Triclinic VCr3Se3S3 from first principles

VCr3Se3S3 was built from VCr3Se6 (R-3; itself a constructed crystal) by replacing 50% of the Se by S in an ordered pattern.

r2SCAN: meta-GGA DFT (our DFT code), gave the structure
G0W0@r2SCAN: many-body GW (VASP), at the r2SCAN geometry

Computing times, on virtual CPUs of a shared AMD EPYC server
Method | k-points | One run
r2SCAN (our DFT code) | 5×5×5 | 4 min on 2 CPUs
r2SCAN+rVV10 (our DFT code) | 5×5×5 | 1.8 min on 2 CPUs
HSE06 (VASP) | 3×3×3 | not given
HISS (our DFT code) | 3×3×3 | 3 min on 2 CPUs
G0W0@r2SCAN (VASP) | 3×3×3 | not given
evGW0@r2SCAN (VASP) | 2×2×2 | not given
PBEsol+DMFT (w2dynamics) | 8×6×6 | not given
One run is the wall time to compute the 10-atom cell from scratch, at fixed geometry with those k-points, plus any analysis of its bands, orbitals and charges, which differs between methods. Semilocal runs correct the energies, forces and stresses of HISS (our DFT code) for a coarse k-mesh, and a single run's time leaves them out. DMFT's k-points and times are for primitive cells, which can have fewer atoms, and one run covers its bands and all the iterations of its loop.

The G0W0@r2SCAN k-mesh misses a band edge, which was reached by a step of 0.22 eV along the r2SCAN bands. The formation energy's elemental references include the S8 molecule. Bulk VCr3Se3S3 was computed with parallel spins. At its relaxed geometry under PBEsol, the lower of two antiparallel starts ends about 20 meV per magnetic atom lower, so the moment, gap and stability given are not the ground state's.

The crystal is triclinic (P1). Its primitive cell in extended XYZ format, in Å:
10
Lattice="3.0116 1.7001 5.6263 -3.2242 1.7097 5.7426 -0.0979 -3.632 5.7563" pbc="T T T"
V -0.126 -0.173 8.596
Cr 2.878 -1.932 11.349
Cr -0.146 -0.145 11.539
Cr -0.139 -0.053 5.552
S -1.024 -1.783 7.005
S 0.733 1.564 10.082
S 0.798 -1.845 10.106
Se -1.155 1.668 7.114
Se 1.923 -0.038 7.081
Se -2.226 -0.196 10.022

Property | r2SCAN | G0W0@r2SCAN
Band gap (eV) | 0.38 | 0.86
Formation energy (eV/atom) | −1.006 | n/a
Spin moment per atom (μB) | 1.10 | n/a
Volume per atom (Å³) | 18.99 | n/a

In r2SCAN the valence edge is mainly Se p and S p; the conduction edge is mainly V d. The self-consistent evGW0@r2SCAN in the program VASP gives a band gap of 0.94 eV. GAM in the program VASP disagrees on the formation energy, giving −0.418 eV/atom. LDA in the program GPAW disagrees on the band gap, giving 0.00 eV. Dynamical mean-field theory (PBEsol+DMFT in w2dynamics; U = 4.5 eV and J = 0.7 eV on Cr d; U = 4.9 eV and J = 0.64 eV on V d; a static U of 3 eV on S p and 3 eV on Se p) describes the paramagnet at 600 K. Such results depend on U and J, and a gap is typically 0.6 eV off. The paramagnet is an insulator, whose states are 63% V and Cr d just below the gap and 79% just above. It has a gap of about 0.3 eV and unscreened d moments of up to 3.1 μB.

At 0 K, r2SCAN finds no imaginary vibration at the zone centre. Its r2SCAN energy of mixing from VCr3Se6 and VCr3S6 in the R-3 structure is +6 meV/atom.